Relaxed crystal structures

Sr2ScVO6 (Fm-3m), relaxed in r2SCAN:
{"group": "Fm-3m", "cell": {"a": 7.876}, "sites": [["Sr", "8c", 0.25, 0.25, 0.25], ["Sc", "4b", 0.5, 0.5, 0.5], ["V", "4a", 0, 0, 0], ["O", "24e", 0.2376, 0, 0]]}

LiLa2VO6 (Fm-3m), relaxed in PBE:
{"group": "Fm-3m", "cell": {"a": 7.707}, "sites": [["La", "8c", 0.25, 0.25, 0.25], ["Li", "4b", 0.5, 0.5, 0.5], ["V", "4a", 0, 0, 0], ["O", "24e", 0.242, 0, 0]]}

LiLa2VO6 (P21/c), relaxed in r2SCAN:
{"group": "P2_1/n", "cell": {"a": 5.491, "b": 5.501, "c": 7.738, "beta": 89.83}, "sites": [["La", "4e", 0.995, 0.5336, 0.251], ["Li", "2d", 0, 0, 0.5], ["V", "2a", 0, 0, 0], ["O", "4e", 0.0696, -0.0131, 0.2367], ["O", "4e", 0.2682, 0.2033, -0.0361], ["O", "4e", 0.2013, -0.2715, -0.0375]]}

NaLa2VO6 (P21/c), no spin, relaxed in r2SCAN:
{"group": "P2_1/n", "cell": {"a": 5.554, "b": 5.822, "c": 7.922, "beta": 90.17}, "sites": [["La", "4e", 0.987, 0.56, 0.2522], ["Na", "2d", 0, 0, 0.5], ["V", "2a", 0, 0, 0], ["O", "4e", 0.0968, -0.0358, 0.2258], ["O", "4e", 0.2766, 0.1741, -0.0452], ["O", "4e", 0.1698, -0.2721, -0.0564]]}

GaVO4 (I-4), relaxed in r2SCAN:
{"group": "I-4", "cell": {"a": 5.387, "c": 8.034}, "sites": [["V", "2a", 0, 0, 0], ["Ga", "2c", 0, 0.5, 0.25], ["O", "8g", 0.0985, 0.2403, 0.1208]]}

Sr2LaVO6 (Cmc21), relaxed in PBE:
{"group": "Cmc2_1", "cell": {"a": 9.575, "b": 12.116, "c": 5.801}, "sites": [["La", "4a", 0, 0.0937, 0.25], ["Sr", "8b", 0.301, 0.1025, 0.7754], ["V", "4a", 0.5, 0.1921, 0.3206], ["O", "8b", 0.1508, -0.0086, 0.0134], ["O", "8b", 0.3579, 0.2524, 0.4538], ["O", "4a", 0.5, 0.0558, 0.4074], ["O", "4a", 0.5, 0.2079, 0.0218]]}

Sr2LaVO6 (Cmc21), no spin, relaxed in r2SCAN:
{"group": "Cmc2_1", "cell": {"a": 9.476, "b": 11.999, "c": 5.771}, "sites": [["La", "4a", 0, 0.0951, 0.25], ["Sr", "8b", 0.303, 0.1021, 0.7743], ["V", "4a", 0.5, 0.1918, 0.318], ["O", "8b", 0.1516, -0.0084, 0.013], ["O", "8b", 0.3576, 0.2518, 0.4516], ["O", "4a", 0.5, 0.055, 0.4049], ["O", "4a", 0.5, 0.2083, 0.0198]]}

Ba2LaVO6 (Cmc21), relaxed in PBE:
{"group": "Cmc2_1", "cell": {"a": 10.132, "b": 12.574, "c": 5.924}, "sites": [["La", "4a", 0, 0.0879, 0.25], ["Ba", "8b", 0.3005, 0.1045, 0.78], ["V", "4a", 0.5, 0.2012, 0.3322], ["O", "8b", 0.1429, -0.0102, 0.0144], ["O", "8b", 0.3659, 0.2582, 0.4665], ["O", "4a", 0.5, 0.0683, 0.4074], ["O", "4a", 0.5, 0.2202, 0.0424]]}

Ba2LaVO6 (Cmc21), no spin, relaxed in r2SCAN:
{"group": "Cmc2_1", "cell": {"a": 10.049, "b": 12.443, "c": 5.887}, "sites": [["La", "4a", 0, 0.0896, 0.25], ["Ba", "8b", 0.303, 0.1034, 0.7786], ["V", "4a", 0.5, 0.2021, 0.3255], ["O", "8b", 0.1437, -0.0101, 0.0135], ["O", "8b", 0.3661, 0.2579, 0.4622], ["O", "4a", 0.5, 0.0678, 0.3946], ["O", "4a", 0.5, 0.2239, 0.0363]]}
